Relaxed structures from a DFT study of the aqueous cleavage of the Si-N bond of Si(OH)3-NH2 (a cluster model of silicon nitride) by F⁻ with NH4⁺; 3 further explicit waters, its parts already together

They can include metastable forms and fragments. Learned potentials proposed many of the starting structures.

The reactants' complex (1 F, 15 H, 2 N, 6 O and 1 Si atoms, singlet), relaxed in B3LYP-D4 in a continuum of water:
25
pbc="F F F"
O -0.365 2.314 1.258
Si -0.233 1.223 0.051
O 1.014 0.26 0.071
O -0.559 2.059 -1.313
N -1.723 0.131 0.227
F -1.684 -1.495 -1.9
N 0.82 -2.077 -1.251
O 0.718 1.541 3.607
O -0.965 0.455 -3.437
O 1.989 -0.535 2.387
H 0.003 2.062 2.147
H -0.18 -2.011 -1.584
H -0.655 1.529 -2.151
H -1.793 -0.542 -0.589
H -1.686 -0.438 1.081
H 0.942 -2.892 -0.643
H 1.01 -1.176 -0.713
H -1.253 -0.352 -2.92
H 1.455 -2.16 -2.05
H 1.221 0.749 3.281
H 0.064 1.19 4.229
H -0.151 0.192 -3.892
H -2.603 0.659 0.264
H 2.953 -0.436 2.358
H 1.663 -0.249 1.48

The products' complex (1 F, 15 H, 2 N, 6 O and 1 Si atoms, singlet), relaxed in B3LYP-D4 in a continuum of water:
25
pbc="F F F"
O 1.612 0.923 0.08
Si 2.052 -0.586 -0.129
O 2.031 -1.527 1.208
O 1.273 -1.338 -1.372
N -0.342 -1.926 2.428
F 3.623 -0.68 -0.572
N 0.4 2.197 -1.884
O -0.543 1.493 1.476
O -1.094 -0.218 -2.179
O -2.425 0.066 0.153
H 1.024 2.498 -2.639
H 1.135 -1.675 1.666
H 0.421 -0.952 -1.689
H -0.303 -2.649 3.151
H -0.676 -1.072 2.88
H 0.961 1.727 -1.081
H -0.263 1.484 -2.239
H -1.067 -2.211 1.766
H -0.12 3.009 -1.537
H 0.315 1.256 1.004
H -0.409 1.239 2.401
H -1.635 -0.664 -2.847
H -1.653 -0.168 -1.356
H -1.754 0.553 0.703
H -2.563 -0.779 0.607

An intermediate (1 F, 15 H, 2 N, 6 O and 1 Si atoms, singlet), relaxed in B3LYP-D4 in a continuum of water:
25
pbc="F F F"
O -0.105 0.513 -0.276
Si 0.112 -0.99 -0.947
O 1.268 -2.014 -0.286
O -0.995 -1.576 -2.052
N -1.098 -1.692 0.431
F 1.176 -0.44 -2.162
N 1.089 2.673 -1.267
O -2.655 1.443 0.262
O 0.346 0.84 2.422
O 1.722 -1.625 2.502
H 2.107 2.577 -1.295
H 2.121 -1.99 -0.743
H -0.743 -1.433 -2.976
H -2.026 -1.264 0.376
H -1.232 -2.704 0.345
H 0.789 2.884 -2.222
H 0.886 3.503 -0.704
H -0.749 -1.519 1.378
H 0.378 1.317 -0.699
H -3.147 1.394 -0.57
H -1.753 1.12 0.036
H -0.519 0.83 2.858
H 0.144 0.762 1.458
H 1.636 -1.843 1.551
H 1.25 -0.767 2.579

An intermediate (1 F, 15 H, 2 N, 6 O and 1 Si atoms, singlet), relaxed in B3LYP-D4 in a continuum of water:
25
pbc="F F F"
O -2.079 -0.475 -1.033
Si -0.508 -1.013 -0.708
O 0.401 -0.246 0.394
O 0.17 -2.163 -1.731
N 0.041 0.301 -2.106
F -1.103 -2.233 0.365
N 0.522 -1.171 2.763
O -2.402 2.301 -0.575
O 2.971 0.213 -0.163
O 0.043 2.343 0.807
H -2.753 -0.951 -0.525
H 0.454 -0.769 1.695
H 0.077 -3.068 -1.401
H -0.378 0.118 -3.022
H 1.057 0.296 -2.234
H -0.413 -1.249 3.174
H 0.953 -2.1 2.766
H 3.068 1.175 -0.122
H 1.086 -0.55 3.351
H -2.395 1.34 -0.773
H -1.556 2.431 -0.089
H 2.006 0.048 0.038
H -0.217 1.256 -1.844
H 0.206 1.365 0.642
H 0.751 2.8 0.33
